Relaxed surfaces of ScAlCO (R-3m)

Miller indices refer to the conventional cell with roughly a = 3.3 Å, c = 30.1 Å. A slab's termination, or an adsorbate's site, needn't be the most stable one. Unless it was free, the lattice is the bulk crystal's, which may come from another functional.

A (11-20) slab (10 Al, 10 C, 10 O and 10 Sc atoms), relaxed in r2SCAN:
40
Lattice="5.6632 0 0 1.8877 10.0265 0 0 0 21.4393" pbc="T T F"
O 1.768 0.986 7.522
C 5.535 3.57 7.472
Sc 3.775 5.013 7.504
C 2.016 6.456 7.472
O 5.783 9.041 7.522
Sc 0 0 7.593
Al 1.556 2.722 7.686
Al 5.995 7.305 7.686
Sc 2.832 0 9.015
C 2.793 3.549 9.038
Sc 0.944 5.013 9.005
C 4.758 6.478 9.038
O 4.713 0.986 9.112
Al 4.678 2.827 9.067
Al 2.873 7.2 9.067
O 2.838 9.041 9.112
Sc 0 0 10.72
O 1.89 1.016 10.72
Al 1.821 2.835 10.72
C 5.606 3.542 10.72
Sc 3.775 5.013 10.72
C 1.944 6.485 10.72
Al 5.73 7.192 10.72
O 5.66 9.01 10.72
O 4.713 0.986 12.327
O 2.838 9.041 12.327
Sc 2.832 0 12.424
Al 4.678 2.827 12.372
C 2.793 3.549 12.401
Sc 0.944 5.013 12.434
C 4.758 6.478 12.401
Al 2.873 7.2 12.372
Sc 0 0 13.847
Al 1.556 2.722 13.754
Al 5.995 7.305 13.754
O 1.768 0.986 13.917
Sc 3.775 5.013 13.936
O 5.783 9.041 13.917
C 5.535 3.57 13.968
C 2.016 6.456 13.968

A (11-20) slab with H added as an adsorbate (10 Al, 10 C, 1 H, 10 O and 10 Sc atoms, net moment 1 μB), relaxed in r2SCAN with the first 24 atoms held:
41
Lattice="5.6632 0 0 1.8877 10.0265 0 0 0 21.4393" pbc="T T F"
C 5.535 3.57 6.222
C 2.016 6.456 6.222
Sc 0 0 6.343
O 1.768 0.986 6.272
Sc 3.775 5.013 6.254
O 5.783 9.041 6.272
Al 1.556 2.722 6.436
Al 5.995 7.305 6.436
Sc 2.832 0 7.765
Al 4.678 2.827 7.817
C 2.793 3.549 7.788
Sc 0.944 5.013 7.755
C 4.758 6.478 7.788
Al 2.873 7.2 7.817
O 4.713 0.986 7.862
O 2.838 9.041 7.862
Sc 0 0 9.47
O 1.89 1.016 9.47
Al 1.821 2.835 9.47
C 5.606 3.542 9.47
Sc 3.775 5.013 9.47
C 1.944 6.485 9.47
Al 5.73 7.192 9.47
O 5.66 9.01 9.47
O 2.958 9.007 10.917
Al 2.967 7.214 11.02
O 4.77 0.948 11.13
Al 4.682 2.798 11.139
C 4.759 6.392 11.089
Sc 2.837 0.142 11.21
C 2.771 3.483 11.191
Sc 6.607 5.026 11.156
Al 1.469 2.661 12.505
C 1.912 6.853 12.598
O 5.617 9.027 12.648
Sc 1.913 9.522 12.568
O 1.555 0.914 12.687
C 5.546 3.696 12.681
Sc 3.872 5.027 12.719
Al 5.668 7.243 12.716
H 4.734 6.573 13.923

A (11-20) slab with H added as an adsorbate (10 Al, 10 C, 1 H, 10 O and 10 Sc atoms, net moment 1 μB), relaxed in r2SCAN with the first 24 atoms held:
41
Lattice="5.6632 0 0 1.8877 10.0265 0 0 0 21.4393" pbc="T T F"
C 5.535 3.57 6.222
C 2.016 6.456 6.222
Sc 0 0 6.343
O 1.768 0.986 6.272
Sc 3.775 5.013 6.254
O 5.783 9.041 6.272
Al 1.556 2.722 6.436
Al 5.995 7.305 6.436
Sc 2.832 0 7.765
Al 4.678 2.827 7.817
C 2.793 3.549 7.788
Sc 0.944 5.013 7.755
C 4.758 6.478 7.788
Al 2.873 7.2 7.817
O 4.713 0.986 7.862
O 2.838 9.041 7.862
Sc 0 0 9.47
O 1.89 1.016 9.47
Al 1.821 2.835 9.47
C 5.606 3.542 9.47
Sc 3.775 5.013 9.47
C 1.944 6.485 9.47
Al 5.73 7.192 9.47
O 5.66 9.01 9.47
O 2.934 8.994 10.932
O 4.771 0.955 11.125
Al 4.694 2.794 11.132
Sc 6.6 5.013 11.121
C 4.761 6.394 11.091
Al 2.936 7.194 11.055
Sc 2.844 0.123 11.189
C 2.787 3.5 11.192
Al 1.497 2.665 12.501
O 5.641 9.033 12.62
Sc 1.93 9.556 12.582
O 1.58 0.919 12.681
C 5.568 3.683 12.681
Sc 3.895 4.98 12.705
C 1.966 6.916 12.732
Al 5.69 7.249 12.678
H 2.335 6.698 13.749

A (11-20) slab (10 Al, 10 C, 10 O and 10 Sc atoms), relaxed in r2SCAN with the first 24 atoms held:
40
Lattice="5.6632 0 0 1.8877 10.0265 0 0 0 21.4393" pbc="T T F"
C 5.535 3.57 6.222
C 2.016 6.456 6.222
Sc 0 0 6.343
O 1.768 0.986 6.272
Sc 3.775 5.013 6.254
O 5.783 9.041 6.272
Al 1.556 2.722 6.436
Al 5.995 7.305 6.436
Sc 2.832 0 7.765
Al 4.678 2.827 7.817
C 2.793 3.549 7.788
Sc 0.944 5.013 7.755
C 4.758 6.478 7.788
Al 2.873 7.2 7.817
O 4.713 0.986 7.862
O 2.838 9.041 7.862
Sc 0 0 9.47
O 1.89 1.016 9.47
Al 1.821 2.835 9.47
C 5.606 3.542 9.47
Sc 3.775 5.013 9.47
C 1.944 6.485 9.47
Al 5.73 7.192 9.47
O 5.66 9.01 9.47
O 2.973 9.002 10.924
Al 2.915 7.206 11.05
O 4.762 0.976 11.084
Al 4.673 2.789 11.142
Sc 6.573 4.972 11.13
C 4.755 6.399 11.123
Sc 2.863 0.148 11.198
C 2.761 3.501 11.2
Al 1.446 2.646 12.522
Al 5.89 7.303 12.484
O 5.68 9.036 12.627
O 1.6 0.908 12.7
C 5.525 3.698 12.694
Sc 3.78 4.993 12.678
Sc 2.022 9.414 12.662
C 2.07 6.925 12.776
